Relaxed structures: amorphous SiO2/HfO2 with an oxide layer of 75% Li and 25% Be

Each slab has the added oxide between SiO2 below and HfO2 above. Learned potentials melted, quenched and relaxed it. DFT then relaxed only its middle, for up to 12 steps.

A slab (Be2Hf24Li6O101Si24), relaxed in r2SCAN:
157
Lattice="10.5 0 0 0 10.5 0 0 0 27" pbc="T T F"
O 7.549 8.555 5.002
O 10.416 8.448 5.139
O 9.002 6.321 5.183
O 5.518 10.246 5.346
O 6.22 2.295 5.534
Si 8.935 7.883 5.543
O 3.552 1.296 5.644
O 8.865 1.651 5.727
O 2.024 6.709 5.796
O 2.268 9.375 5.755
O 0.997 1.225 5.872
O 0.493 4.634 5.942
Si 5.123 1.172 6.024
O 8.237 4.099 5.993
Si 1.264 8.144 6.043
Si 6.49 9.203 6.081
Si 7.66 2.62 6.246
Si 9.44 5.14 6.212
Si 2.34 0.419 6.278
Si 10.136 1.412 6.697
Si 1.809 5.321 6.662
O 5.609 8.139 6.937
O 3.163 4.462 6.965
O 7.305 10.165 7.129
O 8.773 8.165 7.152
O 9.89 0.076 7.575
O 0.75 8.021 7.592
O 5.156 1.197 7.662
O 10.246 2.674 7.726
O 9.471 5.821 7.689
O 7.465 2.416 7.85
O 2.434 0.303 7.888
Si 8.641 9.618 7.854
O 1.423 5.681 8.215
O 5.323 3.706 8.362
Si 4.047 4.688 8.357
O 4.529 6.225 8.368
Si 0.167 6.698 8.388
Si 5.025 7.752 8.413
Si 6.013 2.256 8.559
O 3.753 8.69 8.829
Si 2.752 9.891 9.19
Si 10.475 2.658 9.327
O 8.451 9.141 9.383
O 1.234 1.682 9.505
O 6.117 7.96 9.552
O 3.181 4.511 9.716
O 1.404 9.259 9.822
O 0.508 4.058 10.005
O 0.062 7.023 9.959
O 6.071 1.833 10.059
Si 7.519 8.117 10.326
O 9.345 2.16 10.378
O 3.144 0.375 10.524
Li 9.441 5.537 10.645
Si 2.002 4.213 10.744
Si 1.941 1.418 10.916
O 8.088 6.74 10.881
Si 0.715 8.258 10.857
Li 5.029 1.418 11.379
O 2.521 2.822 11.452
O 10.025 9.038 11.579
O 7.313 9.092 11.643
O 1.67 5.197 11.935
O 1.779 7.684 11.934
O 0.722 1.08 11.965
Si 9.692 1.855 11.961
Si 8.689 9.505 12.361
O 8.763 0.629 12.492
Li 8.303 6.297 12.825
O 9.593 3.113 12.917
Si 1.363 6.427 12.953
O 4.843 2.249 13.163
O 10.293 6.703 13.277
Li 6.44 3.3 13.448
Li 1.293 0.088 13.564
O 8.816 8.923 13.852
O 7.576 4.899 13.966
Be 10.177 8.105 14.023
Si 3.737 2.226 14.239
Be 8.648 3.553 14.182
O 2.383 1.419 14.311
O 2.177 6.066 14.3
O 0.966 8.936 14.324
Li 8.788 0.549 14.421
O 7.704 2.224 14.469
O 3.825 2.933 15.657
O 9.088 4.046 15.703
Hf 7.461 5.403 15.892
O 8.33 7.31 16.021
O 8.298 0.021 16.128
O 5.81 0.198 16.112
O 0.465 0.393 16.117
O 5.873 7.112 16.097
O 0.388 7.178 16.149
Hf 1.806 5.714 16.242
Hf 1.518 8.987 16.207
Hf 7.142 1.822 16.275
O 1.159 3.717 16.276
O 6.266 3.742 16.284
Hf 1.941 1.836 16.51
Hf 7.098 8.868 16.505
O 2.97 10.381 16.616
O 2.9 7.576 16.746
O 3.482 5.209 17.243
Hf 9.918 3.774 17.527
O 8.641 2.08 17.612
Hf 4.722 3.667 17.612
Hf 4.62 6.97 17.61
Hf 9.66 0.241 17.667
Hf 4.566 0.318 17.696
O 8.571 5.381 17.738
Hf 9.585 7.152 17.686
O 3.366 2.043 17.937
O 5.574 8.913 18.043
O 8.394 8.904 18.026
O 0.501 9.009 18.041
O 0.598 1.921 18.13
O 5.888 1.898 18.108
O 0.62 5.515 18.087
O 5.79 5.4 18.208
O 4.656 0.191 19.782
O 9.906 0.19 19.774
O 4.651 3.694 19.784
O 9.903 3.698 19.774
O 4.652 7.191 19.784
O 9.903 7.19 19.774
O 1.933 0.187 19.973
O 7.18 0.189 19.975
O 1.931 3.686 19.976
O 7.178 3.69 19.979
O 1.931 7.186 19.978
O 7.179 7.189 19.979
Hf 0.821 1.935 20.258
Hf 6.068 1.938 20.268
Hf 0.817 5.436 20.261
Hf 6.066 5.44 20.269
Hf 0.82 8.935 20.259
Hf 6.069 8.939 20.267
Hf 3.403 0.185 21.365
Hf 8.657 0.187 21.36
Hf 3.401 3.685 21.368
Hf 8.655 3.689 21.361
Hf 3.402 7.185 21.368
Hf 8.656 7.187 21.363
O 4.699 1.939 21.739
O 9.95 1.941 21.728
O 4.696 5.44 21.742
O 9.949 5.441 21.735
O 4.698 8.938 21.739
O 9.951 8.938 21.73
O 2.256 1.934 21.789
O 7.511 1.938 21.789
O 2.255 5.434 21.791
O 7.509 5.439 21.792
O 2.256 8.937 21.79
O 7.51 8.94 21.79

A slab (Be2Hf24Li6O101Si24), relaxed in r2SCAN:
157
Lattice="10.5 0 0 0 10.5 0 0 0 28" pbc="T T F"
O 5.884 4.93 5.481
O 6.747 2.186 5.567
O 7.482 9.965 5.633
O 4.007 6.961 5.765
O 6.456 7.503 5.779
O 4.28 2.982 5.93
O 2.395 1.121 6.049
O 2.08 8.963 5.973
Si 5.82 3.424 6.137
O 1.711 3.65 6.133
O 1.597 6.34 6.103
Si 5.43 6.338 6.208
Si 7.099 0.85 6.433
Si 7.484 8.54 6.445
Si 2.645 7.499 6.455
O 8.898 7.745 6.492
Si 2.865 2.581 6.57
O 9.919 5.189 6.552
Si 1.023 4.974 6.744
Si 1.762 10.338 6.804
O 0.201 0.15 7.133
O 5.765 0.5 7.333
Si 9.241 6.435 7.382
O 8.332 1.097 7.453
O 6.34 3.605 7.678
O 5.428 6.012 7.824
O 7.07 8.876 7.993
O 7.943 5.783 8.073
O 2.886 7.628 8.059
O 3.097 2.569 8.169
Li 9.009 3.516 8.241
O 2.472 10.2 8.247
Si 9.657 0.679 8.264
O 1.308 4.886 8.346
Si 6.574 5.019 8.46
O 10.321 6.966 8.503
Si 6.027 9.979 8.584
Si 3.154 8.936 8.981
O 10.076 2.051 9.058
O 4.735 9.194 9.111
O 9.545 10.055 9.39
Si 0.458 5.717 9.47
O 6.718 0.299 9.739
Si 3.009 2.533 9.802
O 9.872 4.48 9.794
O 6.491 4.725 10.015
Li 0.504 8.264 10.216
O 4.31 3.323 10.322
O 2.951 1.03 10.376
Si 0.014 3.05 10.385
O 1.628 3.207 10.353
O 2.394 8.92 10.394
O 1.062 6.439 10.704
Be 9.65 10.496 10.873
Si 5.726 3.683 11.055
O 6.702 2.396 11.2
Si 2.195 10.362 11.233
Si 6.917 0.774 11.278
O 0.613 0.001 11.399
O 8.431 0.413 11.716
O 9.973 2.767 11.846
O 5.773 0.047 12.138
Li 1.311 5.762 12.382
O 5.53 4.41 12.469
O 3.093 10.157 12.533
O 4.296 1.965 12.999
O 10.005 5.138 12.999
Si 4.47 0.34 13.122
Li 9.566 1.239 13.14
Be 9.676 3.621 13.197
O 9.358 7.863 13.528
Si 9.933 6.388 14.011
Hf 5.105 3.319 14.094
O 1.053 6.815 14.083
O 0.053 10.266 14.192
O 9.237 2.773 14.431
O 4.789 10.273 14.542
O 2.18 1.458 14.611
Si 9.465 9.081 14.615
O 6.591 2.244 14.678
Li 6.479 0.272 14.84
O 8.078 9.812 14.908
Si 1.452 0.086 14.992
O 2.25 9.136 14.986
O 3.443 6.62 15.091
Si 2.121 7.522 15.106
O 9.127 5.943 15.309
O 3.631 3.809 15.35
Hf 8.105 2.421 16.032
O 9.902 8.577 16.117
Li 3.923 9.831 16.053
Hf 2.547 2.363 16.508
O 6.675 4.208 16.499
O 1.326 0.469 16.583
O 1.333 4.134 16.575
O 1.627 7.152 16.621
O 6.787 0.596 16.72
Hf 2.969 5.428 16.735
O 7.208 7.616 16.875
Hf 8.082 5.694 16.959
Hf 8.146 9.559 17.035
O 9.22 0.959 17.101
O 3.989 1.203 17.123
O 9.046 3.775 17.308
O 4.582 9.168 17.69
O 3.663 3.728 17.83
O 4.546 6.098 17.76
Hf 5.481 0.516 18.191
Hf 5.55 4.137 18.238
Hf 0.26 4.265 18.237
O 9.636 6.108 18.167
Hf 0.418 7.708 18.178
Hf 5.681 7.675 18.227
Hf 0.275 0.427 18.28
O 9.542 9.247 18.494
O 1.206 2.334 18.554
O 6.437 2.372 18.709
O 6.864 5.75 18.741
O 1.631 5.813 18.703
O 1.556 9.336 18.74
O 6.876 9.426 18.759
O 0.35 0.615 20.363
O 5.601 0.612 20.366
O 0.346 4.102 20.374
O 5.597 4.101 20.367
O 0.348 7.601 20.363
O 5.599 7.602 20.361
O 2.875 0.605 20.554
O 8.125 0.608 20.562
O 2.871 4.101 20.568
O 8.122 4.105 20.571
O 2.871 7.599 20.552
O 8.122 7.606 20.559
Hf 7.007 5.854 20.85
Hf 1.759 9.352 20.84
Hf 7.009 9.356 20.849
Hf 1.755 2.352 20.853
Hf 7.006 2.356 20.855
Hf 1.754 5.849 20.853
Hf 4.341 0.602 21.945
Hf 9.594 0.606 21.948
Hf 4.339 7.599 21.94
Hf 9.591 7.605 21.946
Hf 4.342 4.1 21.95
Hf 9.59 4.104 21.957
O 0.383 2.352 22.327
O 5.63 2.354 22.325
O 0.381 5.857 22.324
O 5.63 5.853 22.317
O 0.382 9.356 22.308
O 5.63 9.353 22.312
O 3.191 2.348 22.379
O 8.443 2.354 22.384
O 3.192 5.855 22.376
O 8.441 5.86 22.378
O 3.192 9.35 22.366
O 8.443 9.355 22.377

A slab (Be2Hf24Li6O101Si24), relaxed in r2SCAN:
157
Lattice="10.5 0 0 0 10.5 0 0 0 28" pbc="T T F"
O 0.84 8.941 5.383
O 9.098 7.178 5.625
O 3.725 9.862 5.646
O 5.346 7.885 5.702
O 6.382 10.398 5.837
O 1.665 0.791 5.95
O 8.989 4.465 5.887
O 8.192 1.866 6.042
O 2.261 3.598 6.114
O 4.191 5.452 6.078
O 6.791 5.821 6.103
Si 2.143 9.735 6.087
Si 9.937 8.491 6.162
Si 5.168 9.394 6.27
O 8.937 9.77 6.251
Si 8.383 5.905 6.372
Si 5.375 6.476 6.5
Si 7.77 0.373 6.55
Si 1.586 2.216 6.712
Si 9.028 3.075 6.739
O 0.037 2.566 6.918
Si 2.922 4.879 6.906
O 1.899 6.135 7.145
O 2.336 8.826 7.448
O 10.449 7.977 7.616
Si 1.474 7.513 7.925
O 5.347 9.317 7.898
O 8.534 5.994 7.997
O 7.542 0.557 8.146
O 2.355 1.893 8.098
O 5.153 6.781 8.097
O 8.458 3.424 8.237
O 3.437 4.273 8.337
Si 5.214 8.133 9.013
Si 8.52 4.809 9.107
Si 2.932 2.97 9.152
Li 9.328 7.655 9.19
O 1.474 7.171 9.474
Si 8.36 0.191 9.552
O 9.135 9.325 9.712
O 3.76 8.324 9.758
O 7.168 5.171 9.906
O 9.877 4.815 9.956
O 4.011 2.143 10.068
O 1.737 3.554 10.111
O 9.364 1.357 10.188
O 6.264 8.312 10.223
O 7.091 0.313 10.543
Si 2.622 7.506 10.598
Si 0.524 4.211 10.982
O 3.431 6.138 11.007
Si 6.382 9.584 11.29
Si 4.418 1.396 11.462
Si 7.184 5.379 11.521
O 4.935 10.35 11.515
Li 0.198 9.256 11.74
Si 9.632 1.614 11.763
O 1.777 8.116 11.809
O 10.409 3.008 11.891
O 8.066 6.595 11.944
O 7.79 3.946 11.966
O 0.878 5.414 11.962
O 5.571 2.375 12.158
O 5.693 5.368 12.184
Si 4.249 6.095 12.387
O 3.13 1.44 12.452
O 7.292 9.111 12.543
O 8.195 1.566 12.631
Be 8.336 7.921 12.582
O 10.385 0.484 12.654
Si 7.083 2.724 12.71
O 4.437 7.629 12.895
O 9.755 8.107 13.18
Hf 0.745 6.802 13.375
O 3.558 5.113 13.47
Li 8.538 10.295 13.562
Si 3.088 0.953 14.033
Be 0.222 0.96 14.137
O 3.681 9.949 14.094
O 6.755 3.163 14.222
Si 3.716 8.351 14.192
Hf 4.788 3.696 14.264
O 2.276 7.641 14.412
O 1.633 1.051 14.685
O 4.051 2 14.793
O 0.392 5.573 14.935
O 9.727 1.314 15.237
Li 8.151 2.448 15.475
Li 3.299 6.187 15.465
O 4.615 7.885 15.452
O 4.802 4.773 15.828
O 1.851 3.187 16.752
Hf 0.624 4.882 16.796
Hf 0.493 1.44 16.884
O 6.843 9.771 16.881
O 0.947 9.935 16.917
O 7.252 3.088 16.98
O 1.93 6.567 16.966
O 6.722 6.467 17.136
Hf 5.701 8.192 17.097
O 9.921 3.349 17.415
Hf 5.722 4.268 17.531
Hf 0.498 8.131 17.468
O 9.796 6.216 17.585
O 4.609 2.678 17.884
O 9.354 0.987 18.087
O 4.137 8.162 18.258
O 9.246 8.518 18.321
Hf 7.914 10.104 18.513
Hf 8.338 2.794 18.561
Hf 2.85 3.129 18.559
Hf 8.108 6.661 18.575
O 4.254 5.083 18.676
Hf 3.017 6.597 18.694
O 1.727 1.45 18.844
Li 2.512 10.056 18.8
O 7.248 4.739 19.032
O 1.624 4.835 18.981
O 7.005 1.318 19.125
O 1.543 8.186 19.087
O 6.839 8.278 19.06
O 2.853 3.058 20.717
O 8.101 3.069 20.709
O 2.854 6.564 20.716
O 8.104 6.555 20.709
O 2.851 10.06 20.717
O 8.099 10.057 20.708
O 0.327 3.062 20.903
O 5.575 3.062 20.904
O 0.33 6.563 20.908
O 5.578 6.561 20.902
O 0.325 10.062 20.903
O 5.573 10.062 20.904
Hf 1.444 1.312 21.199
Hf 6.69 1.312 21.192
Hf 1.447 4.812 21.199
Hf 6.698 4.811 21.194
Hf 1.446 8.313 21.201
Hf 6.693 8.312 21.191
Hf 4.112 3.06 22.299
Hf 9.359 3.061 22.293
Hf 4.114 6.56 22.297
Hf 9.359 6.559 22.295
Hf 4.109 10.06 22.3
Hf 9.357 10.06 22.292
O 0.007 1.311 22.721
O 2.818 1.31 22.671
O 5.261 1.311 22.724
O 8.067 1.313 22.657
O 0.012 4.809 22.723
O 2.823 4.813 22.669
O 5.265 4.811 22.722
O 8.07 4.813 22.67
O 0.009 8.313 22.724
O 2.821 8.313 22.673
O 5.263 8.31 22.721
O 8.069 8.309 22.661

A slab (Be2Hf24Li6O101Si24), relaxed in r2SCAN:
157
Lattice="10.5 0 0 0 10.5 0 0 0 28" pbc="T T F"
O 9.739 0.756 5.465
O 1.187 9.284 5.595
O 9.006 8.667 5.793
O 8.738 3.546 5.892
O 8.251 6.157 5.877
Si 10.173 9.781 6.051
O 3.973 8.956 6.194
O 6.047 0.08 6.31
O 2.245 6.961 6.252
Si 9.345 2.083 6.376
O 5.645 2.652 6.402
O 3.972 4.904 6.401
O 6.487 8.022 6.463
Si 2.411 8.58 6.467
Si 8.047 7.609 6.59
Si 8.325 4.835 6.814
O 3.032 2.526 6.92
Si 5.438 9.182 6.87
O 0.265 2.458 7.042
Si 4.377 3.445 7.033
Si 6.451 1.424 7.114
O 8.058 1.578 7.236
Si 2.793 5.747 7.18
Si 1.647 2.975 7.674
O 1.712 4.614 7.652
O 6.914 4.845 7.661
O 10.213 9.863 7.673
O 9.506 5.06 7.926
O 2.159 9.079 8.003
O 8.411 7.379 8.199
O 3.34 6.514 8.493
O 5.422 9.258 8.513
O 5.941 1.275 8.647
O 4.755 3.789 8.594
O 0.404 7.352 8.596
Si 0.667 8.96 8.616
Si 9.608 6.411 8.825
Si 6.05 4.673 9.042
O 1.731 2.239 9.104
Si 5.999 10.412 9.573
O 5.452 6.009 9.784
Si 3.865 6.458 10.001
O 7.566 10 10.02
O 7.001 3.942 10.141
O 0.416 9.43 10.089
O 9.348 6.008 10.333
O 3.7 8.005 10.621
Si 1.781 2.421 10.738
O 5.289 0.191 11.002
O 3.017 5.556 10.986
O 0.743 3.508 11.222
O 3.308 2.611 11.301
O 1.385 0.977 11.43
Li 9.502 3.215 11.431
Li 1.264 5.221 11.515
Si 8.155 9.643 11.488
Si 0.671 10.073 11.513
Si 8.718 6.492 11.737
O 8.364 8.056 11.707
Si 6.938 4.145 11.77
O 9.602 10.296 12.004
O 7.366 5.705 12.091
Si 3.185 8.404 12.093
O 5.349 4.098 12.171
O 1.652 8.995 12.273
O 7.984 3.19 12.487
Si 4.199 3.01 12.571
Li 3.899 5.531 12.59
O 7.133 10.209 12.611
Si 5.47 0.09 12.731
O 9.953 6.024 12.683
O 4.173 9.507 12.804
O 5.019 1.695 13.137
O 3.523 7.259 13.188
Li 9.015 0.677 13.743
O 3.329 3.799 13.712
Si 10.247 6.267 14.286
Li 8.176 3.775 14.356
O 5.663 10.185 14.433
O 1.313 6.017 14.517
O 9.784 7.798 14.514
Hf 4.71 8.115 14.633
O 6.351 7.02 14.771
Li 7.893 8.225 14.799
O 6.278 3.601 14.91
O 10.251 10.381 14.902
O 9.32 5.268 15.147
Be 0.116 8.924 15.078
O 8.062 1.318 15.261
Hf 6.178 1.605 15.318
Hf 2.602 4.751 15.355
O 4.006 6.343 15.549
Hf 5.831 5.327 15.946
O 1.182 3.759 16.298
O 3.894 8.881 16.323
O 0.943 8.77 16.4
O 7.886 9.198 16.441
O 4.202 4.119 16.544
Hf 9.308 0.169 16.647
Be 8.967 5.53 16.638
O 3.681 1.288 16.829
O 7.621 4.816 16.887
Hf 2.408 10.304 16.876
O 0.834 0.939 17.305
O 6.208 1.935 17.272
O 9.392 6.761 17.518
O 5.907 6.782 17.559
O 9.072 1.829 17.706
Hf 4.266 2.809 18.032
Hf 0.575 2.873 17.96
O 2.37 6.789 18.015
Hf 4.156 7.759 18.048
Hf 7.546 8.098 18.023
Hf 7.662 3.209 18.105
Hf 0.587 7.711 18.073
O 9.465 9.245 18.488
O 2.43 3.529 18.606
O 9.535 4.113 18.561
O 5.885 9.104 18.581
O 2.534 9.349 18.557
O 5.841 4.001 18.657
O 0.663 2.773 20.189
O 4.188 2.773 20.192
O 7.675 2.771 20.195
O 0.677 8.023 20.188
O 4.197 8.025 20.185
O 7.687 8.022 20.19
O 0.678 0.051 20.381
O 4.183 0.052 20.378
O 7.681 0.052 20.387
O 0.68 5.299 20.387
O 4.185 5.3 20.388
O 7.681 5.301 20.393
Hf 2.43 4.192 20.672
Hf 5.933 4.187 20.681
Hf 9.427 4.186 20.678
Hf 2.432 9.442 20.665
Hf 5.934 9.438 20.669
Hf 9.429 9.437 20.671
Hf 0.674 1.524 21.772
Hf 4.179 1.523 21.773
Hf 7.677 1.524 21.78
Hf 0.683 6.776 21.773
Hf 4.188 6.778 21.773
Hf 7.686 6.778 21.78
O 2.422 2.823 22.139
O 2.438 8.076 22.137
O 5.938 8.074 22.148
O 2.428 0.383 22.19
O 5.925 0.378 22.196
O 9.43 0.378 22.198
O 5.927 2.82 22.158
O 9.421 2.821 22.156
O 2.434 5.636 22.196
O 5.933 5.632 22.204
O 9.436 5.63 22.202
O 9.434 8.073 22.15

A slab (Be2Hf24Li6O101Si24), relaxed in r2SCAN:
157
Lattice="10.5 0 0 0 10.5 0 0 0 27" pbc="T T F"
O 0.157 7.94 5.136
O 8.508 2.124 5.168
O 2.84 7.321 5.218
O 8 7.351 5.179
O 0.565 1.267 5.323
O 2.162 9.77 5.332
O 5.884 2.443 5.408
O 5.411 6.386 5.383
O 3.276 1.653 5.539
O 7.429 4.682 5.537
O 9.048 9.944 5.534
Si 1.643 8.293 5.715
Si 9.534 1 5.801
Si 7.337 3.072 5.842
Si 9.2 8.319 5.785
Si 1.981 0.748 5.948
Si 6.974 6.236 5.855
Si 3.934 6.487 6.078
O 3.195 5.057 6.303
Si 4.66 1.943 6.358
O 4.979 0.571 7.173
O 1.437 8.235 7.312
O 9.583 1.3 7.405
O 7.467 2.858 7.45
O 4.41 3.12 7.447
O 9.196 7.953 7.388
O 7.012 6.582 7.456
O 4.149 7.168 7.519
O 1.915 0.639 7.593
Si 3.121 4.091 7.591
O 1.792 3.168 7.723
O 7.395 0.229 8.02
Si 8.22 1.629 8.208
Si 5.835 0.018 8.426
Si 8.152 7.243 8.416
Si 1.863 1.843 8.685
Si 1.542 8.768 8.789
O 5.432 9.024 8.823
O 3.06 5.027 8.889
Si 4.389 7.797 8.965
O 8.887 5.936 9.095
O 2.969 8.498 9.442
O 0.276 9.171 9.502
O 5.594 1.15 9.632
O 3.204 1.874 9.584
O 0.688 1.601 9.733
O 7.882 8.241 9.667
O 8.442 1.754 9.756
Li 9.176 9.871 9.87
O 4.813 6.604 9.967
Si 3.881 5.262 10.264
Si 4.568 2.212 10.395
O 4.755 3.876 10.398
Si 9.233 5.489 10.627
O 0.33 5.502 10.873
O 8.626 4.03 10.968
Si 8.507 2.45 11.223
Si 0.83 1.454 11.391
O 2.864 5.741 11.417
Si 7.95 8.033 11.376
O 8.514 6.527 11.622
O 9.234 9.047 11.748
O 1.088 10.374 11.713
O 9.809 1.818 11.903
O 4.652 1.915 11.989
O 7.231 1.994 12.044
O 1.839 2.49 11.986
Si 1.355 6.067 12.03
O 6.582 8.322 12.018
O 1.077 7.693 12.144
Si 0.278 9.11 12.386
Li 5.035 8.883 12.684
Si 5.957 1.646 13.021
Li 3.175 2.585 13.206
Li 0.738 3.382 13.192
O 5.815 0.117 13.419
O 1.159 5.27 13.396
O 0.176 9.548 13.936
O 6.024 2.65 14.264
O 3.471 4.255 14.32
Li 5.332 4.532 14.261
O 0.355 1.987 14.416
O 4.069 8.883 14.437
Li 8.799 0.095 14.532
Be 5.217 9.867 14.627
Be 2.123 5.101 14.689
O 2.987 1.412 14.975
Hf 1.349 0.368 15.159
O 2.021 6.455 15.695
O 6.11 9.695 15.849
O 8.555 1.498 15.867
O 1.595 3.95 15.93
O 8.866 9.29 15.938
Hf 3.665 3.075 15.963
O 8.632 4.031 15.984
O 8.81 6.776 15.984
O 5.413 7.007 16.047
Hf 10.248 2.804 16.122
O 5.442 4.242 16.1
O 1.71 9.066 16.055
Hf 3.495 7.97 16.158
Hf 6.928 2.679 16.427
Hf 0.014 7.971 16.398
Hf 7.185 7.953 16.417
O 5.031 1.726 16.71
O 0.338 0.974 16.849
Hf 8.923 0.087 17.523
Hf 5.519 0.021 17.616
Hf 1.841 5.275 17.553
Hf 8.809 5.331 17.553
Hf 5.337 5.533 17.616
O 0.147 6.414 17.686
O 3.521 6.466 17.746
O 3.97 9.195 17.722
O 7.213 1.236 17.89
O 3.472 3.879 17.878
O 7.123 6.517 17.878
O 10.484 3.859 17.961
O 7.093 3.967 18.031
O 10.278 9.041 18.016
O 7.189 9.181 18.036
O 1.846 5.08 19.674
O 5.343 5.086 19.671
O 8.845 5.08 19.669
O 1.847 10.328 19.673
O 5.344 10.335 19.669
O 8.841 10.331 19.67
O 1.844 2.551 19.865
O 5.343 2.558 19.864
O 8.845 2.554 19.865
O 1.844 7.801 19.867
O 5.344 7.808 19.87
O 8.844 7.803 19.86
Hf 0.095 3.667 20.155
Hf 3.593 3.671 20.155
Hf 7.094 3.672 20.152
Hf 0.094 8.917 20.152
Hf 3.592 8.92 20.157
Hf 7.095 8.922 20.153
Hf 1.843 1.081 21.257
Hf 5.343 1.085 21.254
Hf 8.842 1.082 21.255
Hf 1.843 6.331 21.259
Hf 5.343 6.335 21.258
Hf 8.843 6.333 21.252
O 0.094 5.037 21.626
O 3.595 5.039 21.63
O 7.094 5.04 21.626
O 0.092 10.287 21.624
O 3.595 10.289 21.63
O 7.094 10.29 21.628
O 0.093 2.229 21.684
O 3.593 2.231 21.681
O 7.092 2.232 21.679
O 0.091 7.48 21.681
O 3.591 7.48 21.685
O 7.097 7.482 21.68

A slab (Be2Hf24Li6O101Si24), relaxed in r2SCAN:
157
Lattice="10.5 0 0 0 10.5 0 0 0 28" pbc="T T F"
O 2.934 7.616 5.294
O 2.021 5.082 5.448
O 2.283 10.496 5.662
O 10.009 3.853 5.813
O 4.697 5.555 5.853
Si 3.159 6.142 5.978
O 1.854 2.555 6.068
O 7.084 4.106 6.069
Si 1.091 3.98 6.246
Si 2.674 8.983 6.176
O 6.705 0.15 6.427
Si 2.622 1.268 6.646
O 4.266 1.364 6.634
O 9.384 10.019 6.623
Si 8.585 3.684 6.66
Si 6.032 5.204 6.742
O 4.204 9.258 6.754
Si 5.177 0.056 7.033
O 8.49 2.088 7.003
O 6.965 6.523 6.996
O 1.292 8.655 7.008
Si 8.154 0.487 7.154
O 9.471 7.399 7.226
Si 10.236 8.835 7.419
O 2.877 6.383 7.566
O 1.141 4.42 7.813
O 8.774 4.814 7.84
Si 8.352 6.4 7.858
O 2.164 1.002 8.206
O 5.543 4.683 8.216
Si 2.068 5.465 8.629
O 5.476 10.496 8.596
O 8.065 0.122 8.732
O 10.206 9.215 9
O 8.052 7.09 9.255
O 10.437 1.256 9.595
O 2.779 4.402 9.583
O 1.104 6.41 9.552
Si 1.56 1.085 9.704
Si 9.413 10.48 9.667
Si 5.453 4.877 9.836
O 5.382 8.342 10.143
Li 1.122 8.4 10.114
Si 5.481 9.955 10.134
O 4.394 6.071 10.184
O 4.91 3.448 10.44
O 1.759 10.173 10.504
O 2.362 2.153 10.603
O 6.808 5.299 10.616
Si 7.954 6.45 10.725
Si 3.308 3.454 10.764
O 4.232 0.084 10.959
O 9.324 5.653 10.98
Si 0.346 6.231 11.061
Si 4.536 7.366 11.143
O 6.711 10.241 11.137
O 9.172 10.042 11.174
O 3.155 8.213 11.385
O 0.383 7.691 11.633
Si 2.946 9.827 11.598
O 7.763 7.746 11.672
O 1.111 5 11.766
Si 7.857 9.378 11.905
O 3.283 3.874 12.361
O 5.13 6.881 12.54
Si 2.015 4.693 13.058
Li 9.933 8.193 13.089
O 2.623 10.284 13.083
O 8.09 9.569 13.451
O 2.488 6.055 13.761
Li 4.79 3.463 13.985
O 8.655 2.425 14.124
O 1.244 3.75 14.099
Be 1.412 10.181 14.094
O 6.512 4.186 14.223
O 10.141 6.79 14.243
Li 8.971 0.439 14.272
O 0.47 0.823 14.402
Hf 5.213 6.328 14.46
Li 3.466 9.486 14.724
O 6.983 7.066 14.845
Si 7.758 3.53 14.922
O 1.483 8.858 14.855
Hf 10.482 2.573 14.995
Li 7.327 9.011 15.039
Hf 1.376 6.97 15.162
O 4.258 7.888 15.167
O 4.235 4.727 15.279
O 8.96 4.555 15.403
Hf 8.747 6.708 15.65
O 8.653 0.559 16.152
O 5.859 1.007 16.252
O 8.866 8.546 16.267
O 7.606 2.899 16.517
O 3.485 10.101 16.65
Si 7.347 1.257 16.808
O 0.052 6.168 16.847
O 2.802 2.869 16.893
O 2.512 6.621 16.883
O 0.02 2.937 16.981
Hf 4.04 4.673 17.242
Hf 3.981 8.227 17.17
O 5.173 6.38 17.27
Hf 4.127 1.344 17.397
O 7.918 6.027 17.473
Hf 9.094 4.377 17.601
Hf 9.193 9.712 17.818
O 5.229 3.248 17.941
O 5.663 8.811 18.101
O 7.534 0.562 18.303
O 0.467 8.554 18.434
Hf 1.428 2.906 18.484
Hf 1.248 6.624 18.55
Hf 6.54 6.981 18.675
O 2.61 4.66 18.769
O 10.359 0.689 18.872
O 2.551 1.294 18.863
O 3.114 7.76 18.983
O 7.99 3.794 19.141
O 10.477 4.681 19.056
O 8.021 8.566 19.066
O 5.001 0.984 19.158
Be 0.762 9.814 19.437
O 5.29 5.195 19.838
Hf 6.23 9.997 19.834
Hf 6.133 3.161 19.859
O 7.697 6.336 20.262
O 5.652 7.866 20.474
O 2.125 9.675 20.472
O 7.061 1.562 20.646
O 1.76 3.031 20.598
O 1.979 6.29 20.612
O 10.136 9.65 20.596
Hf 3.336 1.038 20.734
O 10.021 6.509 20.85
Hf 8.942 0.896 20.887
O 4.385 2.857 20.887
Hf 3.279 4.651 20.912
Hf 8.975 4.718 20.852
Hf 3.567 8.075 20.921
O 9.631 2.814 21.091
O 4.563 9.999 21.159
Hf 8.638 8.018 21.257
O 7.635 9.812 21.255
O 7.066 4.231 21.632
Hf 6.193 6.095 21.711
O 4.197 6.242 21.972
Hf 0.943 9.748 22.185
Hf 0.767 2.863 22.292
Hf 0.882 6.401 22.311
O 2.155 1.08 22.397
O 10.151 0.898 22.579
O 2.148 4.506 22.62
O 10.172 4.689 22.632
O 2.236 8.127 22.551
O 7.468 7.222 22.662
O 10.209 8.159 22.736
